Relaxed structures: amorphous Hf73Sr27 oxide

A learned potential made each cell by melting and quenching, and DFT then relaxed it at 0 K.

A cell of the glass, with its volume free (Hf27O64Sr10), relaxed in r2SCAN+rVV10:
101
Lattice="11.1276 0 0 0 11.1276 0 0 0 11.1276" pbc="T T T"
O 4.754 2.812 0.119
Hf 7.905 10.239 0.147
O 1.556 0.952 0.172
O 10.247 2.715 0.163
O 2.888 7.408 0.712
Hf 2.762 2.561 0.797
Hf 9.244 7.43 0.799
O 5.59 6.211 1.037
Hf 5.765 1.366 1.092
Hf 9.355 4.313 1.081
O 5.769 10.36 1.077
Hf 11.02 1.056 1.29
O 7.647 2.525 1.288
Sr 2.78 10.139 1.351
O 11.003 7.787 1.498
O 7.611 8.549 1.475
O 0.035 4.978 1.634
O 2.795 4.468 1.656
O 3.877 1.128 1.808
O 8.259 5.944 1.793
O 0.48 10.389 1.934
Hf 3.813 6.212 1.969
O 8.218 11.021 1.975
O 1.099 2.542 2.17
O 4.865 7.878 2.922
Hf 6.753 9.943 2.941
O 6.287 1.082 3.026
O 9.3 3.49 2.952
Hf 6.702 6.62 3.015
Hf 8.261 1.637 3.229
Hf 1.184 4.295 3.191
O 10.188 0.944 3.278
Hf 0.716 7.468 3.25
O 5.139 5.395 3.546
O 2.218 8.926 3.532
O 2.364 6.188 3.574
Hf 0.445 10.605 3.946
O 2.072 0.58 3.989
O 10.821 5.913 4.061
O 7.225 8.319 4.133
Sr 4.343 1.176 4.307
O 2.78 3.358 4.414
O 10.856 8.745 4.406
O 7.837 5.693 4.485
O 5.142 9.959 4.528
O 7.81 10.874 4.535
Hf 3.848 8.422 4.597
Hf 9.362 4.419 4.757
O 0.248 3.547 4.976
O 5.445 3.085 5.097
Hf 4.131 4.687 5.141
O 8.271 2.703 5.233
Hf 1.569 1.896 5.522
Sr 9.207 7.543 5.587
O 0.225 0.467 5.731
O 4.584 6.873 5.887
Hf 6.707 9.851 5.993
O 2.52 5.427 6.347
O 2.763 8.825 6.324
Sr 9.233 0.766 6.479
O 3.12 1.016 6.564
O 9.915 5.215 6.589
O 6.678 0.787 6.714
Hf 6.645 2.954 6.655
O 6.962 7.873 6.828
O 5.034 4.431 7.009
Hf 0.714 4.803 7.091
O 8.449 9.786 7.178
O 1.447 2.963 7.286
O 5.192 9.97 7.35
Hf 6.064 6.168 7.403
O 7.53 4.688 7.458
Hf 3.033 7.155 7.538
Hf 2.989 10.428 7.76
O 9.642 7.28 8.161
O 1.3 6.509 8.287
Sr 3.641 2.803 8.41
O 1.176 10.732 8.4
O 9.135 2.001 8.461
O 6.05 2.407 8.544
Hf 5.939 0.324 8.633
Hf 8.049 8.399 8.585
Hf 9.15 5.323 8.71
O 4.547 6.425 8.711
O 10.902 4.399 8.846
O 2.978 8.674 8.949
O 4.063 0.4 9.181
Sr 0.478 1.85 9.21
O 7.168 6.633 9.166
Sr 0.42 8.706 9.302
O 6.742 9.654 9.591
O 2.223 3.392 10.195
Hf 8.53 2.096 10.272
O 8.252 4.122 10.28
Sr 5.943 4.653 10.4
O 9.135 8.802 10.391
O 6.917 0.834 10.481
Sr 4.915 8.136 10.498
Sr 1.232 5.503 10.696
O 9.801 6.03 10.661
O 9.554 0.344 10.914

A cell of the glass, with its volume free (Hf27O64Sr10), relaxed in r2SCAN+rVV10:
101
Lattice="11.0739 0 0 0 11.0739 0 0 0 11.0739" pbc="T T T"
O 0.709 3.745 0.037
Hf 1.814 8.506 0.301
O 4.731 3.351 0.485
O 8.89 10.235 0.485
O 5.596 10.45 0.547
Sr 5.989 5.642 0.618
O 10.864 8.431 0.661
Hf 2.71 3.786 0.807
O 3.828 8.483 0.762
O 6.402 8.037 1.049
O 0.372 0.728 1.081
Hf 7.349 0.179 1.274
Hf 2.392 0.443 1.331
Sr 10.884 5.744 1.272
O 8.334 5.908 1.389
O 6.834 2.131 1.47
O 1.835 6.959 1.599
Hf 10.499 10.186 1.757
O 1.522 9.741 1.933
O 4.062 5.126 1.962
O 2.789 2.217 2.339
O 9.016 0.763 2.413
Hf 5.049 9.146 2.357
Sr 8.649 3.433 2.541
O 1.618 4.518 2.534
O 3.811 10.769 2.781
Sr 5.084 3.025 2.893
O 6.59 10.389 3.029
Hf 2.888 6.199 3.099
Hf 7.885 6.568 3.166
O 8.82 8.386 3.361
O 10.827 2.593 3.45
O 3.771 8.028 3.585
O 6.734 4.926 3.748
O 10.733 10.242 3.789
Hf 1.665 2.896 3.879
O 9.521 5.749 3.876
O 6.282 7.933 3.874
Hf 9.871 1.003 4.222
Sr 2.033 9.744 4.281
Hf 7.634 9.457 4.596
O 3.378 3.644 4.66
O 1.666 6.215 4.785
O 1.921 1.096 4.949
O 8.764 2.66 4.909
Sr 10.668 7.72 4.859
O 8.07 0.277 5.028
O 4.37 5.876 4.954
O 5.966 2.624 5.175
Sr 4.32 0.724 5.321
Hf 4.979 7.741 5.532
Hf 5.943 4.631 5.668
Sr 10.007 4.447 5.889
O 3.834 9.364 5.902
O 1.156 3.428 5.95
Hf 2.647 4.989 6.039
O 10.58 0.685 6.125
O 9.054 9.086 6.145
Hf 7.486 1.812 6.234
O 6.554 8.902 6.276
O 6.688 6.388 6.42
O 1.047 8.731 6.85
Hf 1.197 1.482 6.899
O 5.956 0.665 6.959
O 9.761 6.651 6.964
O 7.523 3.765 7.06
O 4.378 4.423 7.08
O 2.654 0.146 7.439
O 3.884 7.163 7.366
Hf 7.962 7.772 7.467
O 1.45 5.614 7.646
Hf 9.925 10.443 7.552
Hf 2.928 9.029 7.699
O 8.339 0.521 7.884
Hf 0.203 7.306 8.252
O 0.188 0.447 8.546
O 1.937 2.55 8.486
O 10.102 3.725 8.489
O 9.772 8.699 8.645
Hf 6.422 11.014 8.708
Hf 8.18 4.515 8.846
Hf 4.326 5.482 8.792
O 4.452 9.926 8.921
O 7.983 6.435 9.035
O 7.002 9.051 9.072
Hf 0.879 4.317 9.21
Hf 3.108 0.878 9.346
O 1.882 8.137 9.311
O 5.026 1.441 9.359
O 6.012 4.368 9.356
O 10.993 6.085 9.816
O 5.108 6.889 9.872
O 2.882 4.842 10.004
O 7.364 0.894 10.277
Sr 10.006 1.631 10.328
Hf 5.31 8.751 10.47
Hf 6.232 2.614 10.572
O 8.145 3.529 10.564
O 2.473 10.491 10.624
Sr 8.686 7.975 10.826
O 2.697 1.919 10.971

A cell of the glass, with its volume free (Hf27O64Sr10), relaxed in r2SCAN+rVV10:
101
Lattice="11.1237 0 0 0 11.1237 0 0 0 11.1237" pbc="T T T"
Hf 7.914 0.342 0.062
O 7.235 5.087 0.103
Hf 2.268 1.949 0.265
Hf 3.519 5.594 0.344
Hf 6.198 3.297 0.484
O 8.119 2.511 0.618
Hf 10.198 2.31 0.72
O 4.92 7.068 0.656
O 5.203 9.594 0.712
O 6.014 1.123 0.889
O 2.332 3.957 0.943
O 10.065 6.43 1.016
Hf 0.609 5.229 1.164
O 7.765 9.793 1.287
O 4.746 4.41 1.47
O 2.15 6.809 1.5
O 10.55 9.143 1.506
O 9.447 0.635 1.714
Hf 8.532 5.324 1.942
Hf 4.46 11.033 1.872
Hf 6.268 8.555 2.048
O 0.754 2.193 2.056
O 10.02 3.902 2.088
O 3.308 1.566 2.213
O 7.041 4.024 2.447
O 3.029 9.61 2.392
O 7.071 6.636 2.513
Hf 9.172 10.015 2.752
Sr 1.035 10.963 2.757
Hf 2.996 3.513 3.015
O 1.128 4.714 3.042
Hf 3.124 7.648 3.132
Hf 5.52 5.221 3.24
O 5.765 10.419 3.266
O 3.536 5.552 3.445
O 5.1 7.637 3.502
Sr 7.353 2.023 3.646
O 7.745 8.814 3.716
O 9.137 5.904 3.84
Hf 0.009 3.116 3.896
O 4.836 3.375 3.939
O 10.628 9.582 4.18
O 8.585 0.068 4.307
O 2.149 2.861 4.682
O 9.225 3.117 4.659
Hf 7.618 7.067 4.72
O 2.201 7.673 4.777
O 0.074 1.175 4.854
Sr 11.025 7.282 4.936
O 6.507 5.418 5.034
Hf 6.695 10.218 5.251
O 0.139 4.452 5.452
O 6.456 1.045 5.625
Hf 10.081 10.793 5.741
Sr 4.233 1.557 5.784
Sr 2.59 5.377 5.84
Hf 9.324 4.589 6.013
O 6.637 8.219 6.128
O 8.892 6.617 6.242
O 4.844 10.094 6.16
O 4.575 6.49 6.735
O 8.264 10.34 6.656
O 10.834 9.131 6.838
Sr 0.876 2.439 6.996
O 7.691 3.805 6.99
Hf 6.03 5.068 6.988
O 4.614 3.726 7.061
Hf 4.651 8.395 7.232
O 0.886 6.491 7.289
O 10.619 0.598 7.611
Sr 7.638 1.384 7.669
O 10.281 4.135 7.838
O 2.12 4.343 7.992
Sr 8.244 8.322 8.031
Hf 0.861 8.265 8.129
O 2.826 8.663 8.134
O 4.204 1.445 8.26
O 7.017 5.934 8.507
Hf 3.698 3.423 8.858
Hf 0.534 5.23 8.876
O 5.539 8.243 8.999
O 10.571 7.088 9.332
Sr 8.479 4.038 9.421
Hf 10.756 0.015 9.52
O 2 2.354 9.466
O 6.362 2.683 9.63
O 6.774 11.122 9.571
O 4.538 5.195 9.773
Hf 5.06 0.928 9.935
O 0.621 9.343 9.888
O 9.367 1.43 10.009
O 9.217 9.994 10.1
Hf 6.281 6.718 10.189
O 1.74 5.841 10.405
O 10.86 4.031 10.705
O 7.952 7.67 10.691
Sr 3.121 8.887 10.702
O 4.211 2.659 10.78
O 3.42 0.196 11.033
Hf 9.922 8.21 10.981
O 0.533 0.866 11.107
